Relaxed structures from a DFT study of these cases:
- a single Al adatom on W(110)
- a 2-atom Al cluster on W(110)
- a 3-atom Al cluster on W(110)
- a 4-atom Al cluster on W(110)
- a 5-atom Al cluster on W(110)
- a 6-atom Al cluster on W(110)

They can include metastable forms and reference structures, such as a clean host or a free molecule. Learned potentials proposed many of the starting structures, and made any amorphous part.

A slab (Al3W96), relaxed in PBEsol with the first 48 atoms held:
99
Lattice="10.9275 -7.7269 0 7.285 10.3025 0 0 0 25.1433" pbc="T T F"
W 7.285 -5.151 1.995
W 10.017 -5.151 1.995
W 3.643 -2.575 1.995
W 6.375 -2.575 1.995
W 9.106 -2.575 1.995
W 11.838 -2.575 1.995
W 0 0 1.995
W 2.732 0 1.995
W 5.464 0 1.995
W 8.195 0 1.995
W 10.927 0 1.995
W 13.659 0 1.995
W 1.821 2.575 1.995
W 4.553 2.575 1.995
W 7.285 2.575 1.995
W 10.017 2.575 1.995
W 12.749 2.575 1.995
W 15.481 2.575 1.995
W 3.643 5.151 1.995
W 6.375 5.151 1.995
W 9.106 5.151 1.995
W 11.838 5.151 1.995
W 5.464 7.727 1.995
W 8.195 7.727 1.995
W 9.106 -6.439 4.227
W 5.464 -3.863 4.227
W 8.195 -3.863 4.227
W 10.927 -3.863 4.227
W 1.821 -1.288 4.227
W 4.553 -1.288 4.227
W 7.285 -1.288 4.227
W 10.017 -1.288 4.227
W 12.749 -1.288 4.227
W 0.911 1.288 4.227
W 3.643 1.288 4.227
W 6.375 1.288 4.227
W 9.106 1.288 4.227
W 11.838 1.288 4.227
W 14.57 1.288 4.227
W 2.732 3.863 4.227
W 5.464 3.863 4.227
W 8.195 3.863 4.227
W 10.927 3.863 4.227
W 13.659 3.863 4.227
W 4.553 6.439 4.227
W 7.285 6.44 4.227
W 10.017 6.44 4.227
W 6.375 9.015 4.227
W 3.646 -2.563 6.442
W 5.453 -0.007 6.442
W 8.185 -0.014 6.449
W 7.282 2.564 6.444
W 9.116 5.158 6.444
W 11.847 5.166 6.449
W 7.291 -5.155 6.46
W 10.019 -5.153 6.458
W 12.747 -5.146 6.457
W 6.378 -2.579 6.464
W 9.112 -2.58 6.46
W 11.842 -2.572 6.46
W 2.725 0.005 6.458
W 10.923 0.004 6.476
W 13.654 0.004 6.474
W 4.551 2.578 6.469
W 10.023 2.571 6.455
W 12.744 2.579 6.476
W 15.479 2.571 6.46
W 18.207 2.575 6.457
W 3.651 5.149 6.471
W 6.371 5.154 6.464
W 5.468 7.72 6.471
W 8.192 7.728 6.469
W 9.113 -6.44 8.614
W 11.831 -6.434 8.615
W 5.479 -3.868 8.61
W 8.207 -3.872 8.615
W 10.931 -3.87 8.614
W 1.805 -1.267 8.617
W 4.551 -1.286 8.594
W 7.295 -1.301 8.61
W 10.029 -1.306 8.616
W 12.748 -1.279 8.618
W 6.327 1.244 8.627
W 3.617 1.296 8.617
W 14.561 1.286 8.618
W 2.733 3.86 8.617
W 8.193 3.865 8.555
W 13.681 3.858 8.616
W 4.573 6.425 8.624
W 10.042 6.498 8.627
W 6.378 9.015 8.617
W 9.056 1.225 8.664
W 11.82 1.301 8.684
W 5.461 3.836 8.67
W 10.97 3.932 8.664
W 7.31 6.451 8.67
Al 7.432 2.491 10.63
Al 9.235 5.041 10.63
Al 10.096 2.519 10.705

A slab (Al3W96), relaxed in RPBE with the first 48 atoms held:
99
Lattice="11.0765 -7.8323 0 7.3843 10.443 0 0 0 25.4863" pbc="T T F"
W 7.384 -5.222 2.023
W 10.153 -5.222 2.023
W 3.692 -2.61 2.023
W 6.462 -2.61 2.023
W 9.231 -2.61 2.023
W 12 -2.61 2.023
W 0 0 2.023
W 2.769 0 2.023
W 5.538 0 2.023
W 8.307 0 2.023
W 11.076 0 2.023
W 13.846 0 2.023
W 1.846 2.61 2.023
W 4.615 2.61 2.023
W 7.384 2.61 2.023
W 10.153 2.61 2.023
W 12.923 2.61 2.023
W 15.692 2.61 2.023
W 3.693 5.222 2.023
W 6.462 5.222 2.023
W 9.231 5.222 2.023
W 12 5.222 2.023
W 5.538 7.832 2.023
W 8.307 7.832 2.023
W 9.231 -6.527 4.284
W 5.538 -3.916 4.284
W 8.307 -3.916 4.284
W 11.076 -3.916 4.284
W 1.846 -1.306 4.284
W 4.615 -1.306 4.284
W 7.384 -1.306 4.284
W 10.153 -1.306 4.284
W 12.923 -1.306 4.284
W 0.923 1.306 4.284
W 3.692 1.306 4.284
W 6.462 1.306 4.284
W 9.231 1.306 4.284
W 12 1.306 4.284
W 14.769 1.306 4.284
W 2.769 3.916 4.284
W 5.538 3.916 4.284
W 8.307 3.916 4.284
W 11.076 3.916 4.284
W 13.846 3.916 4.284
W 4.615 6.527 4.284
W 7.384 6.527 4.284
W 10.153 6.527 4.284
W 6.462 9.138 4.284
W 7.394 -5.209 6.53
W 6.458 -2.607 6.549
W 5.531 0.003 6.55
W 8.295 -0.013 6.526
W 11.068 -0.006 6.544
W 12.007 5.229 6.541
W 10.16 -5.223 6.55
W 3.687 -2.607 6.551
W 9.235 -2.614 6.551
W 12.003 -2.614 6.552
W 2.765 0.002 6.55
W 13.837 0.003 6.564
W 16.608 0.002 6.562
W 1.85 2.61 6.55
W 4.617 2.615 6.551
W 7.384 2.612 6.557
W 10.158 2.61 6.557
W 12.921 2.611 6.56
W 15.693 2.611 6.556
W 3.697 5.223 6.554
W 6.468 5.219 6.562
W 9.239 5.217 6.566
W 8.303 7.83 6.555
W 7.383 10.439 6.551
W 9.25 -6.533 8.735
W 5.537 -3.892 8.724
W 8.309 -3.919 8.722
W 11.083 -3.926 8.731
W 1.841 -1.3 8.732
W 4.608 -1.295 8.731
W 7.383 -1.299 8.718
W 10.155 -1.328 8.726
W 12.928 -1.318 8.731
W 15.689 -1.3 8.737
W 9.179 1.239 8.722
W 0.925 1.301 8.73
W 3.69 1.31 8.732
W 6.438 1.31 8.737
W 17.526 1.303 8.737
W 2.774 3.911 8.731
W 5.552 3.916 8.738
W 13.893 3.986 8.728
W 7.389 6.52 8.738
W 10.15 6.541 8.734
W 11.937 1.252 8.806
W 14.751 1.309 8.791
W 8.329 3.912 8.79
W 11.144 3.978 8.783
Al 13.168 2.541 10.813
Al 10.017 2.591 10.788
Al 11.598 3.166 12.768

A slab (Al3W96), relaxed in PBEsol with the first 48 atoms held:
99
Lattice="10.9275 -7.7269 0 7.285 10.3025 0 0 0 25.1433" pbc="T T F"
W 7.285 -5.151 1.995
W 10.017 -5.151 1.995
W 3.643 -2.575 1.995
W 6.375 -2.575 1.995
W 9.106 -2.575 1.995
W 11.838 -2.575 1.995
W 0 0 1.995
W 2.732 0 1.995
W 5.464 0 1.995
W 8.195 0 1.995
W 10.927 0 1.995
W 13.659 0 1.995
W 1.821 2.575 1.995
W 4.553 2.575 1.995
W 7.285 2.575 1.995
W 10.017 2.575 1.995
W 12.749 2.575 1.995
W 15.481 2.575 1.995
W 3.643 5.151 1.995
W 6.375 5.151 1.995
W 9.106 5.151 1.995
W 11.838 5.151 1.995
W 5.464 7.727 1.995
W 8.195 7.727 1.995
W 9.106 -6.439 4.227
W 5.464 -3.863 4.227
W 8.195 -3.863 4.227
W 10.927 -3.863 4.227
W 1.821 -1.288 4.227
W 4.553 -1.288 4.227
W 7.285 -1.288 4.227
W 10.017 -1.288 4.227
W 12.749 -1.288 4.227
W 0.911 1.288 4.227
W 3.643 1.288 4.227
W 6.375 1.288 4.227
W 9.106 1.288 4.227
W 11.838 1.288 4.227
W 14.57 1.288 4.227
W 2.732 3.863 4.227
W 5.464 3.863 4.227
W 8.195 3.863 4.227
W 10.927 3.863 4.227
W 13.659 3.863 4.227
W 4.553 6.439 4.227
W 7.285 6.44 4.227
W 10.017 6.44 4.227
W 6.375 9.015 4.227
W 7.294 -5.137 6.449
W 6.378 -2.563 6.442
W 8.185 -0.007 6.441
W 10.917 -0.013 6.449
W 10.014 2.564 6.445
W 11.849 5.157 6.446
W 10.023 -5.156 6.46
W 3.64 -2.575 6.47
W 9.11 -2.579 6.462
W 11.844 -2.58 6.46
W 2.727 0 6.457
W 5.457 0.005 6.457
W 13.655 0.003 6.476
W 16.386 0.004 6.473
W 1.824 2.573 6.458
W 4.552 2.581 6.457
W 7.283 2.578 6.469
W 12.755 2.571 6.455
W 15.476 2.579 6.476
W 6.383 5.15 6.471
W 3.647 5.154 6.461
W 9.104 5.154 6.463
W 8.2 7.72 6.471
W 7.284 10.297 6.461
W 9.129 -6.445 8.618
W 8.21 -3.868 8.608
W 10.94 -3.872 8.614
W 5.487 -3.806 8.633
W 1.824 -1.287 8.616
W 4.537 -1.267 8.617
W 7.283 -1.287 8.595
W 10.025 -1.302 8.609
W 12.76 -1.306 8.615
W 15.48 -1.28 8.619
W 9.06 1.243 8.628
W 0.917 1.287 8.614
W 3.635 1.294 8.614
W 6.35 1.296 8.617
W 17.293 1.284 8.618
W 2.735 3.857 8.614
W 5.464 3.86 8.616
W 10.924 3.866 8.557
W 7.305 6.424 8.623
W 11.785 1.223 8.663
W 14.551 1.299 8.684
W 8.193 3.835 8.672
W 13.702 3.932 8.669
W 10.042 6.45 8.672
Al 10.161 2.494 10.631
Al 11.972 5.031 10.632
Al 12.833 2.509 10.708

A slab (Al4W96), relaxed in r2SCAN+rVV10 with the first 48 atoms held:
100
Lattice="10.9521 -7.7443 0 7.3014 10.3257 0 0 0 25.2" pbc="T T F"
W 7.301 -5.163 2
W 10.039 -5.163 2
W 3.651 -2.581 2
W 6.389 -2.581 2
W 9.127 -2.581 2
W 11.865 -2.581 2
W 0 0 2
W 2.738 0 2
W 5.476 0 2
W 8.214 0 2
W 10.952 0 2
W 13.69 0 2
W 1.825 2.581 2
W 4.563 2.581 2
W 7.301 2.581 2
W 10.039 2.581 2
W 12.778 2.581 2
W 15.516 2.581 2
W 3.651 5.163 2
W 6.389 5.163 2
W 9.127 5.163 2
W 11.865 5.163 2
W 5.476 7.744 2
W 8.214 7.744 2
W 9.127 -6.454 4.236
W 5.476 -3.872 4.236
W 8.214 -3.872 4.236
W 10.952 -3.872 4.236
W 1.825 -1.291 4.236
W 4.563 -1.291 4.236
W 7.301 -1.291 4.236
W 10.039 -1.291 4.236
W 12.778 -1.291 4.236
W 0.913 1.291 4.236
W 3.651 1.291 4.236
W 6.389 1.291 4.236
W 9.127 1.291 4.236
W 11.865 1.291 4.236
W 14.603 1.291 4.236
W 2.738 3.872 4.236
W 5.476 3.872 4.236
W 8.214 3.872 4.236
W 10.952 3.872 4.236
W 13.69 3.872 4.236
W 4.563 6.454 4.236
W 7.301 6.454 4.236
W 10.039 6.454 4.236
W 6.389 9.035 4.236
W 13.7 0.015 6.449
W 15.505 2.567 6.449
W 10.032 -5.173 6.457
W 3.655 -2.575 6.48
W 6.4 -2.585 6.504
W 9.121 -2.578 6.484
W 11.872 -2.572 6.457
W 2.731 0.009 6.504
W 5.476 0 6.505
W 8.221 -0.009 6.504
W 10.957 0.013 6.471
W 1.831 2.578 6.484
W 4.552 2.585 6.504
W 7.297 2.575 6.48
W 10.032 2.584 6.479
W 12.768 2.588 6.479
W 3.662 5.171 6.471
W 6.394 5.157 6.479
W 9.127 5.163 6.477
W 11.86 5.169 6.479
W 14.592 5.154 6.471
W 5.486 7.737 6.479
W 8.221 7.742 6.479
W 7.297 10.313 6.471
W 10.952 -3.872 8.558
W 4.571 -1.28 8.647
W 12.83 -1.216 8.614
W 6.381 1.28 8.647
W 9.121 1.301 8.647
W 11.848 1.317 8.64
W 14.603 1.291 8.609
W 16.376 3.798 8.614
W 5.487 3.871 8.647
W 8.215 3.874 8.637
W 10.94 3.881 8.642
W 13.66 3.879 8.64
W 4.593 6.446 8.64
W 7.314 6.445 8.642
W 10.038 6.452 8.637
W 12.766 6.455 8.647
W 6.406 9.009 8.64
W 9.132 9.025 8.647
W 11.792 -6.505 8.722
W 8.19 -3.958 8.722
W 13.714 -3.786 8.722
W 7.336 -1.315 8.725
W 10.113 -1.239 8.722
W 3.616 1.315 8.725
Al 10.022 -5.189 10.655
Al 12.724 -5.125 10.743
Al 9.181 -2.62 10.742
Al 11.883 -2.556 10.655

A slab (Al4W96), relaxed in r2SCAN+rVV10 with the first 48 atoms held:
100
Lattice="10.9521 -7.7443 0 7.3014 10.3257 0 0 0 25.2" pbc="T T F"
W 7.301 -5.163 2
W 10.039 -5.163 2
W 3.651 -2.581 2
W 6.389 -2.581 2
W 9.127 -2.581 2
W 11.865 -2.581 2
W 0 0 2
W 2.738 0 2
W 5.476 0 2
W 8.214 0 2
W 10.952 0 2
W 13.69 0 2
W 1.825 2.581 2
W 4.563 2.581 2
W 7.301 2.581 2
W 10.039 2.581 2
W 12.778 2.581 2
W 15.516 2.581 2
W 3.651 5.163 2
W 6.389 5.163 2
W 9.127 5.163 2
W 11.865 5.163 2
W 5.476 7.744 2
W 8.214 7.744 2
W 9.127 -6.454 4.236
W 5.476 -3.872 4.236
W 8.214 -3.872 4.236
W 10.952 -3.872 4.236
W 1.825 -1.291 4.236
W 4.563 -1.291 4.236
W 7.301 -1.291 4.236
W 10.039 -1.291 4.236
W 12.778 -1.291 4.236
W 0.913 1.291 4.236
W 3.651 1.291 4.236
W 6.389 1.291 4.236
W 9.127 1.291 4.236
W 11.865 1.291 4.236
W 14.603 1.291 4.236
W 2.738 3.872 4.236
W 5.476 3.872 4.236
W 8.214 3.872 4.236
W 10.952 3.872 4.236
W 13.69 3.872 4.236
W 4.563 6.454 4.236
W 7.301 6.454 4.236
W 10.039 6.454 4.236
W 6.389 9.035 4.236
W 16.433 0.016 6.447
W 18.241 2.572 6.447
W 7.3 -5.158 6.477
W 10.037 -5.16 6.484
W 3.657 -2.586 6.478
W 6.393 -2.578 6.481
W 9.135 -2.582 6.491
W 11.872 -2.586 6.502
W 2.729 -0.011 6.469
W 5.472 0.004 6.491
W 8.209 0.004 6.496
W 10.956 -0.008 6.49
W 13.686 0.002 6.484
W 1.825 2.578 6.472
W 4.563 2.581 6.487
W 7.296 2.583 6.491
W 10.037 2.576 6.481
W 12.772 2.581 6.477
W 15.505 2.589 6.475
W 3.654 5.165 6.472
W 6.396 5.175 6.469
W 9.133 5.159 6.478
W 11.868 5.16 6.477
W 8.222 7.739 6.479
W 11.804 -6.528 8.611
W 5.483 -3.877 8.639
W 8.219 -3.873 8.644
W 4.575 -1.31 8.643
W 7.298 -1.28 8.646
W 15.565 -1.209 8.611
W 9.116 1.291 8.646
W 11.867 1.287 8.644
W 14.588 1.316 8.647
W 17.337 1.293 8.612
W 8.236 3.867 8.643
W 10.958 3.867 8.639
W 13.681 3.879 8.643
W 16.4 3.878 8.647
W 10.051 6.445 8.643
W 7.323 6.452 8.641
W 9.136 9.015 8.641
W 10.949 -3.893 8.703
W 10.057 -1.303 8.652
W 12.796 -1.28 8.703
W 3.595 1.219 8.686
W 6.353 1.316 8.716
W 2.739 3.871 8.68
W 5.525 3.949 8.686
Al 1.793 2.33 10.7
Al 4.567 2.579 10.721
Al 3.877 5.276 10.7
Al 2.871 3.778 12.464

A slab (Al4W96), relaxed in RPBE with the first 48 atoms held:
100
Lattice="11.0765 -7.8323 0 7.3843 10.443 0 0 0 25.4863" pbc="T T F"
W 7.384 -5.222 2.023
W 10.153 -5.222 2.023
W 3.692 -2.61 2.023
W 6.462 -2.61 2.023
W 9.231 -2.61 2.023
W 12 -2.61 2.023
W 0 0 2.023
W 2.769 0 2.023
W 5.538 0 2.023
W 8.307 0 2.023
W 11.076 0 2.023
W 13.846 0 2.023
W 1.846 2.61 2.023
W 4.615 2.61 2.023
W 7.384 2.61 2.023
W 10.153 2.61 2.023
W 12.923 2.61 2.023
W 15.692 2.61 2.023
W 3.693 5.222 2.023
W 6.462 5.222 2.023
W 9.231 5.222 2.023
W 12 5.222 2.023
W 5.538 7.832 2.023
W 8.307 7.832 2.023
W 9.231 -6.527 4.284
W 5.538 -3.916 4.284
W 8.307 -3.916 4.284
W 11.076 -3.916 4.284
W 1.846 -1.306 4.284
W 4.615 -1.306 4.284
W 7.384 -1.306 4.284
W 10.153 -1.306 4.284
W 12.923 -1.306 4.284
W 0.923 1.306 4.284
W 3.692 1.306 4.284
W 6.462 1.306 4.284
W 9.231 1.306 4.284
W 12 1.306 4.284
W 14.769 1.306 4.284
W 2.769 3.916 4.284
W 5.538 3.916 4.284
W 8.307 3.916 4.284
W 11.076 3.916 4.284
W 13.846 3.916 4.284
W 4.615 6.527 4.284
W 7.384 6.527 4.284
W 10.153 6.527 4.284
W 6.462 9.138 4.284
W 10.146 -5.232 6.528
W 12.007 -2.6 6.528
W 11.082 0.012 6.542
W 13.857 0.015 6.52
W 15.681 2.596 6.52
W 3.702 5.231 6.542
W 9.23 5.222 6.548
W 14.759 5.212 6.542
W 7.379 10.431 6.542
W 3.697 -2.604 6.553
W 6.473 -2.614 6.578
W 9.227 -2.608 6.559
W 2.762 0.01 6.578
W 5.538 0 6.579
W 8.314 -0.01 6.578
W 1.85 2.608 6.559
W 4.604 2.614 6.578
W 7.38 2.604 6.553
W 10.146 2.613 6.551
W 12.913 2.618 6.551
W 6.466 5.215 6.551
W 11.995 5.228 6.551
W 5.548 7.826 6.551
W 8.315 7.83 6.551
W 11.076 -3.916 8.651
W 4.622 -1.295 8.738
W 12.974 -1.232 8.709
W 6.454 1.295 8.738
W 9.228 1.315 8.738
W 11.985 1.331 8.729
W 14.769 1.305 8.698
W 16.563 3.843 8.709
W 5.548 3.917 8.738
W 8.309 3.918 8.728
W 11.065 3.925 8.732
W 13.817 3.921 8.729
W 4.644 6.522 8.729
W 7.396 6.519 8.732
W 10.152 6.525 8.728
W 12.912 6.526 8.738
W 6.476 9.112 8.729
W 9.233 9.128 8.738
W 11.926 -6.578 8.813
W 8.284 -4.003 8.813
W 13.869 -3.83 8.813
W 7.42 -1.331 8.818
W 10.227 -1.254 8.813
W 3.656 1.331 8.818
Al 10.133 -5.251 10.78
Al 12.021 -2.581 10.78
Al 12.87 -5.184 10.871
Al 9.283 -2.648 10.871

A slab (Al4W96), relaxed in PBEsol with the first 48 atoms held:
100
Lattice="10.9275 -7.7269 0 7.285 10.3025 0 0 0 25.1433" pbc="T T F"
W 7.285 -5.151 1.995
W 10.017 -5.151 1.995
W 3.643 -2.575 1.995
W 6.375 -2.575 1.995
W 9.106 -2.575 1.995
W 11.838 -2.575 1.995
W 0 0 1.995
W 2.732 0 1.995
W 5.464 0 1.995
W 8.195 0 1.995
W 10.927 0 1.995
W 13.659 0 1.995
W 1.821 2.575 1.995
W 4.553 2.575 1.995
W 7.285 2.575 1.995
W 10.017 2.575 1.995
W 12.749 2.575 1.995
W 15.481 2.575 1.995
W 3.643 5.151 1.995
W 6.375 5.151 1.995
W 9.106 5.151 1.995
W 11.838 5.151 1.995
W 5.464 7.727 1.995
W 8.195 7.727 1.995
W 9.106 -6.439 4.227
W 5.464 -3.863 4.227
W 8.195 -3.863 4.227
W 10.927 -3.863 4.227
W 1.821 -1.288 4.227
W 4.553 -1.288 4.227
W 7.285 -1.288 4.227
W 10.017 -1.288 4.227
W 12.749 -1.288 4.227
W 0.911 1.288 4.227
W 3.643 1.288 4.227
W 6.375 1.288 4.227
W 9.106 1.288 4.227
W 11.838 1.288 4.227
W 14.57 1.288 4.227
W 2.732 3.863 4.227
W 5.464 3.863 4.227
W 8.195 3.863 4.227
W 10.927 3.863 4.227
W 13.659 3.863 4.227
W 4.553 6.439 4.227
W 7.285 6.44 4.227
W 10.017 6.44 4.227
W 6.375 9.015 4.227
W 10.009 -5.162 6.437
W 11.846 -2.565 6.437
W 13.67 0.015 6.429
W 15.47 2.561 6.429
W 3.647 -2.569 6.46
W 6.384 -2.577 6.485
W 9.103 -2.573 6.469
W 2.727 0.009 6.485
W 5.464 0 6.486
W 8.201 -0.009 6.485
W 10.932 0.012 6.451
W 1.825 2.573 6.469
W 4.543 2.578 6.485
W 7.28 2.569 6.46
W 10.009 2.577 6.459
W 12.74 2.582 6.461
W 6.378 5.145 6.459
W 14.56 5.143 6.451
W 3.652 5.16 6.451
W 9.106 5.151 6.456
W 11.834 5.158 6.459
W 5.473 7.721 6.461
W 8.203 7.726 6.46
W 7.28 10.291 6.451
W 10.927 -3.863 8.534
W 4.56 -1.278 8.621
W 12.801 -1.214 8.588
W 6.367 1.278 8.621
W 9.103 1.298 8.62
W 11.823 1.314 8.613
W 14.57 1.288 8.583
W 16.339 3.79 8.588
W 5.475 3.864 8.62
W 8.197 3.865 8.61
W 10.915 3.872 8.614
W 13.63 3.869 8.613
W 4.582 6.434 8.613
W 7.297 6.43 8.614
W 10.015 6.437 8.61
W 12.738 6.438 8.62
W 6.389 8.989 8.613
W 9.109 9.004 8.62
W 11.768 -6.491 8.69
W 8.17 -3.947 8.69
W 13.685 -3.78 8.69
W 7.319 -1.312 8.696
W 10.087 -1.236 8.689
W 3.609 1.312 8.696
Al 9.997 -5.181 10.633
Al 11.859 -2.547 10.632
Al 12.709 -5.123 10.718
Al 9.147 -2.604 10.718

A slab (Al4W96), relaxed in RPBE with the first 48 atoms held:
100
Lattice="11.0765 -7.8323 0 7.3843 10.443 0 0 0 25.4863" pbc="T T F"
W 7.384 -5.222 2.023
W 10.153 -5.222 2.023
W 3.692 -2.61 2.023
W 6.462 -2.61 2.023
W 9.231 -2.61 2.023
W 12 -2.61 2.023
W 0 0 2.023
W 2.769 0 2.023
W 5.538 0 2.023
W 8.307 0 2.023
W 11.076 0 2.023
W 13.846 0 2.023
W 1.846 2.61 2.023
W 4.615 2.61 2.023
W 7.384 2.61 2.023
W 10.153 2.61 2.023
W 12.923 2.61 2.023
W 15.692 2.61 2.023
W 3.693 5.222 2.023
W 6.462 5.222 2.023
W 9.231 5.222 2.023
W 12 5.222 2.023
W 5.538 7.832 2.023
W 8.307 7.832 2.023
W 9.231 -6.527 4.284
W 5.538 -3.916 4.284
W 8.307 -3.916 4.284
W 11.076 -3.916 4.284
W 1.846 -1.306 4.284
W 4.615 -1.306 4.284
W 7.384 -1.306 4.284
W 10.153 -1.306 4.284
W 12.923 -1.306 4.284
W 0.923 1.306 4.284
W 3.692 1.306 4.284
W 6.462 1.306 4.284
W 9.231 1.306 4.284
W 12 1.306 4.284
W 14.769 1.306 4.284
W 2.769 3.916 4.284
W 5.538 3.916 4.284
W 8.307 3.916 4.284
W 11.076 3.916 4.284
W 13.846 3.916 4.284
W 4.615 6.527 4.284
W 7.384 6.527 4.284
W 10.153 6.527 4.284
W 6.462 9.138 4.284
W 7.384 -5.216 6.55
W 2.758 -0.011 6.539
W 16.62 0.016 6.52
W 1.845 2.605 6.543
W 12.918 2.609 6.55
W 15.682 2.617 6.547
W 18.448 2.601 6.52
W 3.697 5.224 6.543
W 6.468 5.235 6.539
W 12.003 5.219 6.549
W 10.152 -5.22 6.557
W 3.698 -2.614 6.551
W 6.466 -2.606 6.554
W 9.24 -2.612 6.564
W 12.007 -2.616 6.573
W 5.533 0.005 6.566
W 8.3 0.005 6.568
W 11.081 -0.009 6.564
W 13.843 0.001 6.557
W 4.615 2.611 6.559
W 7.378 2.614 6.566
W 10.151 2.605 6.554
W 9.236 5.217 6.55
W 8.315 7.827 6.551
W 11.943 -6.598 8.714
W 5.545 -3.92 8.73
W 8.313 -3.918 8.735
W 4.623 -1.325 8.735
W 7.379 -1.293 8.736
W 10.172 -1.319 8.742
W 15.74 -1.228 8.714
W 9.217 1.306 8.736
W 12.003 1.301 8.735
W 14.757 1.329 8.736
W 17.536 1.307 8.704
W 8.329 3.915 8.735
W 11.083 3.911 8.73
W 13.838 3.922 8.734
W 16.589 3.919 8.736
W 7.405 6.527 8.73
W 10.165 6.519 8.734
W 9.237 9.118 8.73
W 11.074 -3.937 8.792
W 12.942 -1.296 8.792
W 3.633 1.234 8.78
W 6.423 1.333 8.809
W 2.772 3.914 8.769
W 5.586 3.996 8.78
Al 1.825 2.386 10.828
Al 4.65 2.587 10.848
Al 3.897 5.316 10.828
Al 2.986 3.763 12.676

A slab (Al4W96), relaxed in PBEsol with the first 48 atoms held:
100
Lattice="10.9275 -7.7269 0 7.285 10.3025 0 0 0 25.1433" pbc="T T F"
W 7.285 -5.151 1.995
W 10.017 -5.151 1.995
W 3.643 -2.575 1.995
W 6.375 -2.575 1.995
W 9.106 -2.575 1.995
W 11.838 -2.575 1.995
W 0 0 1.995
W 2.732 0 1.995
W 5.464 0 1.995
W 8.195 0 1.995
W 10.927 0 1.995
W 13.659 0 1.995
W 1.821 2.575 1.995
W 4.553 2.575 1.995
W 7.285 2.575 1.995
W 10.017 2.575 1.995
W 12.749 2.575 1.995
W 15.481 2.575 1.995
W 3.643 5.151 1.995
W 6.375 5.151 1.995
W 9.106 5.151 1.995
W 11.838 5.151 1.995
W 5.464 7.727 1.995
W 8.195 7.727 1.995
W 9.106 -6.439 4.227
W 5.464 -3.863 4.227
W 8.195 -3.863 4.227
W 10.927 -3.863 4.227
W 1.821 -1.288 4.227
W 4.553 -1.288 4.227
W 7.285 -1.288 4.227
W 10.017 -1.288 4.227
W 12.749 -1.288 4.227
W 0.911 1.288 4.227
W 3.643 1.288 4.227
W 6.375 1.288 4.227
W 9.106 1.288 4.227
W 11.838 1.288 4.227
W 14.57 1.288 4.227
W 2.732 3.863 4.227
W 5.464 3.863 4.227
W 8.195 3.863 4.227
W 10.927 3.863 4.227
W 13.659 3.863 4.227
W 4.553 6.439 4.227
W 7.285 6.44 4.227
W 10.017 6.44 4.227
W 6.375 9.015 4.227
W 2.723 -0.01 6.448
W 16.396 0.015 6.429
W 18.2 2.566 6.429
W 6.381 5.163 6.448
W 7.284 -5.146 6.457
W 10.014 -5.148 6.465
W 3.648 -2.578 6.459
W 6.379 -2.572 6.461
W 9.115 -2.576 6.471
W 11.845 -2.581 6.482
W 5.46 0.004 6.472
W 8.19 0.004 6.475
W 10.931 -0.008 6.471
W 13.655 0.002 6.465
W 1.82 2.571 6.451
W 4.553 2.576 6.467
W 7.28 2.578 6.472
W 10.015 2.57 6.461
W 12.743 2.574 6.457
W 15.472 2.582 6.456
W 9.111 5.147 6.459
W 11.841 5.149 6.457
W 3.646 5.154 6.451
W 8.202 7.722 6.46
W 11.779 -6.511 8.589
W 5.47 -3.867 8.612
W 8.2 -3.865 8.617
W 4.563 -1.307 8.618
W 7.282 -1.277 8.619
W 10.034 -1.3 8.625
W 15.529 -1.208 8.589
W 9.095 1.288 8.619
W 11.841 1.284 8.617
W 14.557 1.312 8.62
W 17.3 1.289 8.589
W 2.737 3.86 8.649
W 8.217 3.86 8.618
W 10.933 3.858 8.612
W 13.651 3.869 8.615
W 16.364 3.867 8.62
W 7.306 6.438 8.614
W 10.028 6.431 8.616
W 9.114 8.996 8.614
W 10.923 -3.885 8.673
W 12.767 -1.277 8.673
W 3.586 1.218 8.656
W 6.34 1.312 8.686
W 5.511 3.94 8.656
Al 1.786 2.359 10.673
Al 4.604 2.54 10.702
Al 3.835 5.256 10.673
Al 2.962 3.7 12.483
